Relaxed structures from a DFT study of interstitial F in amorphous In-Zn oxide (In:Zn = 5:1)

They can include metastable forms and reference structures, such as a clean host or a free molecule. Learned potentials proposed many of the starting structures, and made any amorphous part.

A periodic cell (In60O102Zn12), relaxed in r2SCAN:
174
Lattice="13.2382 0 0 0 13.2382 0 0 0 13.2382" pbc="T T T"
O 7.358 2.009 0.206
In 13.066 12.177 0.225
In 11.118 1.704 0.305
Zn 7.296 8.021 0.329
In 9.43 10.52 0.534
Zn 7.902 0.138 0.626
O 5.871 6.663 0.617
O 12.468 8.431 0.557
In 5.355 1.917 0.743
O 2.056 8.42 0.742
In 2.425 10.38 0.727
In 5.681 10.971 0.747
O 10.259 3.444 1.033
In 3.975 7.554 0.995
O 1.34 3.371 1.143
O 10.747 6.129 1.062
O 11.229 11.413 1.08
O 5.996 13.008 1.265
In 3.296 4.22 1.391
In 0.687 7.084 1.506
O 12.458 0.693 1.584
O 9.494 0.764 1.605
O 2.603 6.067 1.622
In 1.38 1.388 1.673
O 4.358 9.673 1.672
O 7.666 10.841 1.725
O 7.929 4.755 1.776
O 0.807 11.07 1.827
O 3.627 2.181 1.975
In 8.415 2.718 2.148
Zn 9.707 7.272 2.179
O 10.078 9.205 2.172
In 12.159 9.731 2.164
O 7.803 7.771 2.312
O 13.111 5.52 2.513
In 11.217 4.594 2.55
In 6.505 6.041 2.604
In 10.952 12.829 2.716
O 6.413 2.054 2.834
O 4.823 7.391 3.074
O 4.652 4.704 3.206
In 8.273 9.618 3.329
In 6.053 13.193 3.336
O 1.559 0.336 3.407
O 12.941 8.2 3.468
O 12.528 3.228 3.669
O 12.159 11.336 3.667
O 9.73 3.403 3.75
O 10.252 6.161 3.766
In 4.55 9.382 3.789
In 4.46 2.747 3.878
In 1.07 11.528 3.912
O 2.486 9.842 4.038
In 0.782 4.614 4.131
O 4.964 11.449 4.189
O 10.232 0.508 4.392
O 9.486 10.91 4.439
O 4.545 0.798 4.591
In 4.016 6.202 4.617
O 6.662 9.408 4.631
O 2.325 3.21 4.726
O 1.951 6.424 4.71
Zn 11.721 7.034 4.708
O 6.897 5.882 4.81
In 11.19 2.258 4.877
In 8.921 4.967 4.936
In 1.223 8.462 4.904
O 7.196 13.044 5.096
In 1.44 1.251 5.302
In 11.328 10.271 5.319
Zn 3.71 12.424 5.417
O 0.194 10.157 5.65
O 12.879 5.68 5.694
Zn 6.566 7.694 5.659
O 4.479 8.054 5.654
O 1.862 12.337 5.729
In 9.228 12.545 5.727
O 12.715 1.102 5.797
O 5.073 3.1 5.947
O 7.932 3.317 5.914
O 10.899 8.352 5.869
In 6.307 11.11 5.89
In 5.867 1.141 6.271
Zn 6.422 4.474 6.274
O 9.917 5.438 6.693
O 3.688 5.507 6.706
O 10.958 2.836 6.937
In 3.195 3.428 6.907
In 1.559 6.031 6.908
O 11.165 11.725 6.886
O 2.794 1.409 6.973
O 7.841 7.919 7.014
O 4.998 12.505 6.95
O 1.567 8.11 7.07
O 8.053 11.291 7.096
O 1.136 4.022 7.319
In 11.838 4.738 7.283
In 0.805 11.242 7.298
O 9.534 0.626 7.402
In 9.835 7.384 7.467
In 3.639 8.788 7.461
O 5.486 9.886 7.526
In 11.748 0.729 7.621
In 8.854 2.652 7.598
O 6.934 1.345 7.987
O 6.532 5.141 8.033
O 11.854 6.783 8.239
O 2.634 10.613 8.239
O 0.345 13.043 8.235
In 7.527 9.507 8.279
In 8.068 12.84 8.63
In 10.963 10.66 8.681
In 2.282 0.554 8.765
In 4.692 5.656 8.777
O 9.663 9.097 8.804
O 12.949 10.084 8.805
In 0.13 8.008 8.894
In 4.731 11.441 8.867
O 3.502 3.917 9.082
O 4.084 7.602 9.067
O 1.38 6.197 9.23
O 12.292 4.261 9.337
In 1.225 4.048 9.446
O 8.96 3.408 9.53
O 9.343 6.44 9.486
O 6.771 11.39 9.518
Zn 5.816 1.231 9.644
O 4.21 0.122 9.688
O 11.491 1.226 9.675
O 9.647 11.841 9.695
In 7.691 5.218 9.775
O 1.523 2.04 10.05
Zn 11.299 6.023 10.03
O 7.235 8.739 10.21
O 5.906 2.97 10.425
In 2.03 10.433 10.417
O 7.749 0.624 10.47
In 10.929 3.167 10.54
O 4.129 10.198 10.495
O 1.704 12.548 10.466
O 5.844 6.086 10.587
O 1.185 8.528 10.651
In 9.382 8.054 10.841
In 5.208 8.305 10.796
In 0.02 0.844 10.904
O 11.621 7.828 11.032
In 3.976 3.303 11.169
In 7.648 10.675 11.244
In 9.877 13.228 11.157
In 2.07 6.692 11.277
In 7.75 2.497 11.409
O 2.15 4.471 11.439
O 10.88 5.003 11.684
O 9.489 9.843 11.848
O 9.793 1.943 11.896
O 7.749 4.546 11.853
In 3.132 13.116 11.893
Zn 13.035 9.003 12.038
O 12.537 2.599 12.07
O 3.814 7.406 12.072
O 11.795 13.1 12.073
O 4.205 1.524 12.257
O 0.865 10.658 12.303
Zn 6.004 5.367 12.425
O 8.694 7.14 12.61
O 6.404 9.568 12.617
O 8.558 12.159 12.557
In 0.446 4.153 12.728
O 0.406 6.202 12.658
Zn 11.662 6.78 12.733
O 1.369 0.392 13.037
O 4.744 3.991 13.115
O 3.816 11.638 13.121
In 9.238 5.134 13.189

A periodic cell (FIn60O102Zn12, charge -1), relaxed in r2SCAN:
175
Lattice="13.2382 0 0 0 13.2382 0 0 0 13.2382" pbc="T T T"
O 3.625 11.648 0.113
O 7.37 1.978 0.215
In 13.109 12.141 0.223
In 11.139 1.707 0.328
Zn 7.246 8.012 0.341
O 12.564 8.419 0.547
In 9.462 10.532 0.484
Zn 7.906 0.093 0.621
O 5.827 6.611 0.623
In 5.616 11.025 0.647
In 5.356 1.83 0.72
In 2.369 10.203 0.774
O 2.566 5.954 0.975
O 10.253 3.445 1.053
O 10.744 6.128 1.088
In 3.97 7.535 1.054
O 11.272 11.377 1.061
O 1.37 3.31 1.194
O 6.013 13.015 1.344
In 3.333 4.158 1.377
In 0.69 7.003 1.428
O 12.485 0.676 1.582
O 9.507 0.762 1.619
In 1.455 1.304 1.626
O 7.663 10.819 1.616
O 2.112 8.428 1.707
O 4.457 9.626 1.66
O 7.914 4.738 1.778
O 0.798 11.054 1.848
O 3.651 2.117 1.985
O 10.078 9.19 2.122
In 8.409 2.694 2.158
Zn 9.69 7.27 2.195
In 12.174 9.699 2.161
O 7.784 7.753 2.317
O 13.16 5.455 2.464
In 11.206 4.596 2.571
In 6.497 6.025 2.606
In 10.97 12.816 2.697
O 6.418 2.077 2.875
O 4.797 7.335 3.091
O 4.554 4.689 3.178
In 8.249 9.646 3.254
O 1.559 0.329 3.413
In 6.067 13.206 3.378
O 12.821 8.195 3.555
O 12.478 3.257 3.714
O 12.161 11.334 3.659
O 9.701 3.394 3.773
O 10.237 6.156 3.784
In 4.568 9.373 3.761
In 4.466 2.726 3.884
In 1.071 11.53 3.921
In 0.776 4.579 4.141
O 2.572 9.925 4.226
O 5.004 11.442 4.194
O 10.258 0.5 4.382
O 9.492 10.906 4.369
O 4.532 0.787 4.621
O 1.972 6.389 4.644
O 6.674 9.394 4.603
O 2.325 3.193 4.746
In 4.054 6.17 4.675
O 6.85 5.854 4.821
Zn 11.672 7.037 4.781
In 1.252 8.45 4.795
In 11.166 2.254 4.919
In 8.901 4.959 4.954
O 7.212 13.054 5.126
In 1.452 1.241 5.319
In 11.336 10.236 5.274
Zn 3.71 12.361 5.397
O 0.205 10.13 5.617
O 12.885 5.677 5.711
Zn 6.572 7.698 5.652
O 4.509 8.025 5.662
O 1.861 12.354 5.737
In 9.263 12.521 5.702
O 12.726 1.144 5.838
O 10.87 8.366 5.939
In 6.331 11.095 5.887
O 5.078 3.099 5.958
O 7.933 3.351 5.982
In 5.839 1.116 6.305
Zn 6.412 4.472 6.352
O 3.688 5.497 6.728
O 9.932 5.472 6.68
O 11.174 11.695 6.829
In 3.21 3.405 6.942
In 1.564 5.998 6.863
O 4.989 12.476 6.946
O 2.808 1.393 7.003
O 10.952 2.86 6.97
O 7.809 7.91 7.032
O 1.582 8.076 7.001
O 8.099 11.259 7.053
O 1.147 3.998 7.322
In 11.828 4.753 7.313
In 0.816 11.212 7.265
O 9.582 0.629 7.37
In 3.642 8.775 7.442
In 9.792 7.386 7.503
O 5.479 9.876 7.508
In 8.86 2.626 7.638
In 11.779 0.727 7.665
O 6.96 1.309 7.985
O 6.471 5.175 8.098
O 2.631 10.568 8.227
O 0.361 12.999 8.218
O 11.831 6.793 8.28
In 7.506 9.507 8.302
In 10.971 10.608 8.608
In 8.147 12.806 8.597
In 2.275 0.516 8.781
In 4.631 5.702 8.842
In 0.188 7.985 8.783
O 9.627 9.098 8.819
O 12.958 10.045 8.757
In 4.748 11.431 8.86
O 3.52 3.908 9.094
O 4.044 7.658 9.13
O 1.435 6.184 9.187
In 1.227 4.044 9.45
O 12.308 4.3 9.362
O 6.825 11.368 9.431
O 9.278 6.449 9.504
O 8.963 3.42 9.553
O 9.803 11.922 9.606
O 4.226 0.107 9.687
Zn 5.889 1.142 9.68
O 11.589 1.276 9.709
In 7.643 5.205 9.819
O 1.575 2.042 10.057
Zn 11.247 6.076 10.06
O 7.159 8.746 10.214
O 7.852 0.62 10.419
In 2.007 10.379 10.401
O 5.923 2.89 10.455
O 4.105 10.293 10.536
O 1.73 12.494 10.474
In 10.964 3.188 10.565
O 1.116 8.486 10.604
O 5.726 6.091 10.687
In 9.245 8.078 10.852
In 5.165 8.369 10.903
In 0.11 0.891 11.023
O 11.485 7.87 11.094
In 9.957 13.228 11.141
In 3.973 3.224 11.156
In 2.071 6.683 11.273
In 7.478 10.79 11.321
In 7.79 2.459 11.422
O 2.175 4.483 11.422
O 10.816 5.025 11.678
O 9.331 9.874 11.804
In 3.268 12.955 11.847
O 9.839 1.95 11.904
O 7.733 4.52 11.863
Zn 12.919 8.987 11.942
F 5.954 12.156 12.029
O 12.572 2.658 12.121
O 11.85 13.103 12.089
O 3.562 7.805 12.175
O 4.11 1.479 12.291
O 0.884 10.528 12.341
Zn 6.002 5.285 12.474
O 0.331 6.208 12.564
O 8.658 7.121 12.642
O 6.311 9.455 12.618
O 8.707 12.214 12.559
Zn 11.604 6.777 12.738
In 0.539 4.177 12.797
O 1.374 0.369 12.963
O 4.778 3.888 13.107
In 9.221 5.127 13.207

A periodic cell (FIn60O102Zn12, charge -1), relaxed in HSE06:
175
Lattice="13.2382 0 0 0 13.2382 0 0 0 13.2382" pbc="T T T"
O 3.625 11.61 0.048
O 7.355 1.963 0.21
In 13.096 12.142 0.207
In 11.116 1.725 0.326
Zn 7.243 8.003 0.341
In 9.465 10.542 0.484
Zn 7.9 0.084 0.629
O 5.822 6.608 0.638
O 12.582 8.395 0.567
In 5.605 11.014 0.64
In 5.352 1.821 0.723
In 2.356 10.23 0.787
O 2.591 5.943 1.042
In 3.972 7.538 1.041
O 10.243 3.45 1.063
O 10.728 6.115 1.088
O 11.275 11.376 1.058
O 1.384 3.307 1.175
In 3.349 4.149 1.39
In 0.715 6.971 1.414
O 5.993 12.998 1.358
O 12.46 0.691 1.559
O 9.505 0.768 1.623
In 1.412 1.318 1.643
O 2.11 8.423 1.611
O 7.666 10.811 1.602
O 4.444 9.639 1.667
O 7.891 4.736 1.765
O 0.789 11.073 1.842
O 3.666 2.128 1.996
O 10.079 9.199 2.108
In 8.398 2.705 2.158
Zn 9.697 7.275 2.203
In 12.173 9.692 2.156
O 7.789 7.758 2.324
O 13.154 5.485 2.508
In 11.201 4.604 2.575
In 6.503 6.039 2.614
In 10.982 12.827 2.687
O 6.423 2.064 2.871
O 4.796 7.343 3.092
O 4.553 4.689 3.208
In 8.246 9.657 3.242
O 1.517 0.343 3.417
In 6.051 13.202 3.381
O 12.797 8.242 3.604
O 12.156 11.33 3.645
O 12.453 3.283 3.73
O 9.685 3.399 3.773
O 10.242 6.152 3.787
In 4.555 9.381 3.762
In 4.478 2.728 3.89
In 1.061 11.53 3.92
In 0.757 4.587 4.173
O 2.542 9.906 4.177
O 4.992 11.44 4.214
O 10.287 0.487 4.384
O 9.486 10.884 4.382
O 4.545 0.795 4.623
O 6.672 9.411 4.589
O 2.303 3.19 4.748
In 4.031 6.193 4.664
O 1.959 6.404 4.665
O 6.88 5.861 4.816
Zn 11.659 7.039 4.809
In 1.236 8.462 4.821
In 11.15 2.26 4.921
In 8.914 4.962 4.966
O 7.214 13.045 5.109
In 1.438 1.242 5.328
In 11.346 10.234 5.263
Zn 3.713 12.382 5.418
Zn 6.584 7.712 5.639
O 0.211 10.156 5.625
O 12.895 5.676 5.748
O 4.5 8.04 5.661
O 1.858 12.355 5.721
In 9.269 12.511 5.692
O 12.722 1.189 5.861
In 6.332 11.095 5.886
O 5.088 3.074 5.966
O 7.956 3.37 6.004
O 10.884 8.386 5.968
In 5.861 1.101 6.299
Zn 6.417 4.467 6.348
O 3.705 5.482 6.708
O 9.947 5.526 6.663
O 11.149 11.685 6.808
O 10.932 2.895 6.95
In 3.221 3.397 6.936
In 1.589 5.999 6.872
O 5.003 12.479 6.949
O 2.778 1.399 7.011
O 7.812 7.94 7.033
O 1.592 8.07 7.01
O 8.087 11.275 7.054
O 1.193 4.012 7.332
In 11.804 4.779 7.326
In 0.831 11.211 7.272
O 9.595 0.631 7.354
In 9.788 7.415 7.513
In 3.657 8.775 7.455
O 5.481 9.889 7.512
In 8.866 2.611 7.642
In 11.782 0.731 7.662
O 6.975 1.285 7.976
O 6.491 5.154 8.107
O 2.629 10.557 8.229
O 0.365 12.993 8.207
O 11.829 6.813 8.301
In 7.502 9.517 8.308
In 10.966 10.609 8.582
In 8.174 12.801 8.599
O 12.938 10.036 8.722
In 2.269 0.518 8.79
In 4.659 5.676 8.836
In 0.194 7.996 8.77
O 9.618 9.118 8.832
In 4.764 11.431 8.869
O 3.539 3.904 9.097
O 4.074 7.622 9.099
O 1.426 6.186 9.196
In 1.233 4.041 9.437
O 12.312 4.303 9.352
O 6.843 11.373 9.442
O 8.973 3.423 9.54
O 9.269 6.466 9.508
O 9.856 11.959 9.585
O 4.216 0.095 9.672
Zn 5.895 1.123 9.67
O 11.608 1.311 9.682
In 7.662 5.201 9.822
O 1.548 2.036 10.05
Zn 11.242 6.09 10.07
O 7.149 8.75 10.211
O 7.88 0.625 10.407
In 2.031 10.382 10.417
O 5.923 2.853 10.473
O 4.115 10.24 10.494
O 1.728 12.493 10.482
In 10.961 3.194 10.554
O 1.118 8.499 10.592
O 5.752 6.07 10.675
In 9.242 8.078 10.863
In 5.165 8.337 10.881
In 0.075 0.903 10.998
O 11.472 7.866 11.129
In 3.993 3.23 11.162
In 2.058 6.679 11.246
In 9.942 13.212 11.158
In 7.456 10.76 11.331
In 7.791 2.447 11.425
O 2.183 4.473 11.402
O 10.806 5.014 11.672
O 9.296 9.863 11.822
O 9.847 1.941 11.891
O 7.744 4.5 11.857
In 3.2 12.996 11.884
Zn 12.928 8.977 11.957
F 5.984 12.144 12.043
O 12.565 2.656 12.123
O 3.586 7.723 12.143
O 11.855 13.092 12.06
O 4.097 1.486 12.298
O 0.881 10.533 12.341
Zn 6.013 5.283 12.48
O 0.354 6.174 12.572
O 8.643 7.104 12.628
O 6.293 9.443 12.62
O 8.709 12.208 12.562
In 0.571 4.143 12.765
Zn 11.617 6.754 12.75
O 1.358 0.372 12.994
O 4.774 3.886 13.107
In 9.216 5.125 13.204

A periodic cell (In60O102Zn12), relaxed in HSE06:
174
Lattice="13.2382 0 0 0 13.2382 0 0 0 13.2382" pbc="T T T"
O 7.349 1.998 0.194
In 13.064 12.167 0.203
In 11.111 1.733 0.304
Zn 7.275 8.021 0.333
In 9.434 10.534 0.531
Zn 7.908 0.139 0.641
O 5.847 6.663 0.62
O 12.506 8.413 0.569
In 5.356 1.898 0.732
In 2.419 10.381 0.74
In 5.674 10.976 0.767
O 2.072 8.441 0.93
O 10.243 3.454 1.044
In 3.967 7.551 0.998
O 1.373 3.334 1.135
O 10.725 6.121 1.068
O 11.238 11.408 1.067
O 5.997 12.998 1.285
In 3.322 4.19 1.401
O 2.608 6.023 1.496
In 0.696 7.048 1.494
O 12.445 0.704 1.556
O 9.506 0.773 1.603
In 1.365 1.366 1.675
O 4.375 9.681 1.687
O 7.681 10.843 1.715
O 7.894 4.758 1.751
O 0.808 11.093 1.822
O 3.662 2.173 1.987
In 8.404 2.737 2.144
Zn 9.703 7.279 2.189
O 10.078 9.213 2.153
In 12.165 9.718 2.155
O 7.798 7.779 2.32
O 13.123 5.503 2.514
In 11.205 4.605 2.557
In 6.503 6.054 2.607
In 10.977 12.842 2.696
O 6.429 2.046 2.83
O 4.808 7.383 3.076
O 4.635 4.7 3.227
In 8.272 9.633 3.315
In 6.058 13.201 3.347
O 1.522 0.346 3.415
O 12.916 8.209 3.497
O 12.155 11.325 3.647
O 12.481 3.263 3.696
O 9.7 3.411 3.753
O 10.255 6.16 3.772
In 4.549 9.382 3.789
In 4.474 2.743 3.886
In 1.063 11.526 3.908
O 2.494 9.854 4.064
In 0.761 4.606 4.154
O 4.981 11.446 4.192
O 10.268 0.489 4.389
O 9.479 10.885 4.456
O 4.559 0.801 4.591
In 4.012 6.207 4.622
O 6.666 9.416 4.619
O 2.305 3.2 4.729
O 1.951 6.422 4.696
Zn 11.703 7.04 4.745
O 6.91 5.881 4.807
In 11.161 2.265 4.889
In 1.224 8.466 4.884
In 8.928 4.975 4.954
O 7.204 13.041 5.094
In 1.431 1.246 5.315
In 11.338 10.271 5.305
Zn 3.714 12.418 5.407
Zn 6.587 7.703 5.65
O 0.202 10.165 5.638
O 12.893 5.679 5.724
O 4.482 8.057 5.651
O 1.861 12.34 5.711
In 9.241 12.536 5.718
O 12.713 1.16 5.824
O 10.912 8.376 5.905
In 6.318 11.107 5.887
O 5.084 3.073 5.957
O 7.96 3.353 5.956
In 5.868 1.113 6.278
Zn 6.425 4.467 6.293
O 3.702 5.486 6.688
O 9.942 5.508 6.671
O 10.938 2.877 6.925
In 3.205 3.412 6.906
In 1.585 6.018 6.888
O 11.148 11.715 6.86
O 5 12.492 6.94
O 2.773 1.407 6.985
O 7.843 7.947 7.022
O 1.584 8.09 7.043
O 8.047 11.301 7.101
O 1.177 4.028 7.325
In 11.815 4.77 7.299
In 0.822 11.234 7.285
O 9.558 0.628 7.383
In 9.828 7.42 7.486
In 3.653 8.788 7.452
O 5.49 9.896 7.527
In 11.762 0.738 7.624
In 8.863 2.632 7.612
O 6.952 1.311 7.975
O 6.526 5.142 8.055
O 2.631 10.587 8.232
O 0.356 13.025 8.213
O 11.85 6.814 8.267
In 7.518 9.515 8.292
In 10.963 10.653 8.645
In 8.109 12.831 8.631
In 2.273 0.549 8.775
In 4.69 5.641 8.782
In 0.171 8.014 8.828
O 9.642 9.122 8.827
O 12.934 10.066 8.75
In 4.743 11.439 8.863
O 4.098 7.587 9.036
O 3.519 3.908 9.083
O 1.394 6.197 9.219
O 12.299 4.285 9.332
In 1.23 4.048 9.431
O 8.964 3.417 9.524
O 9.317 6.466 9.494
O 6.788 11.404 9.53
Zn 5.835 1.202 9.635
O 4.207 0.106 9.666
O 11.539 1.284 9.65
O 9.729 11.898 9.663
In 7.689 5.225 9.784
O 1.512 2.039 10.041
Zn 11.287 6.055 10.045
O 7.19 8.749 10.214
O 5.905 2.924 10.445
In 2.041 10.423 10.42
O 7.788 0.631 10.454
In 10.935 3.184 10.533
O 4.127 10.189 10.468
O 1.708 12.539 10.474
O 5.818 6.074 10.6
O 1.162 8.528 10.62
In 5.176 8.287 10.775
In 0.008 0.872 10.901
In 9.358 8.062 10.859
O 11.567 7.833 11.088
In 3.986 3.284 11.167
In 9.87 13.211 11.185
In 2.051 6.686 11.253
In 7.598 10.664 11.268
In 7.763 2.489 11.404
O 2.162 4.465 11.412
O 10.841 5 11.671
O 7.75 4.533 11.842
O 9.813 1.936 11.882
O 9.432 9.848 11.855
In 3.113 13.103 11.91
Zn 13.008 8.992 12.019
O 11.811 13.096 12.047
O 12.543 2.62 12.085
O 3.747 7.481 12.067
O 4.175 1.51 12.265
O 0.876 10.63 12.308
Zn 6.01 5.347 12.44
O 0.407 6.177 12.64
O 8.661 7.132 12.605
O 6.388 9.588 12.641
O 8.546 12.162 12.553
In 0.508 4.133 12.729
Zn 11.661 6.757 12.75
O 1.368 0.371 13.058
O 4.744 3.963 13.108
O 3.806 11.62 13.118
In 9.225 5.14 13.183
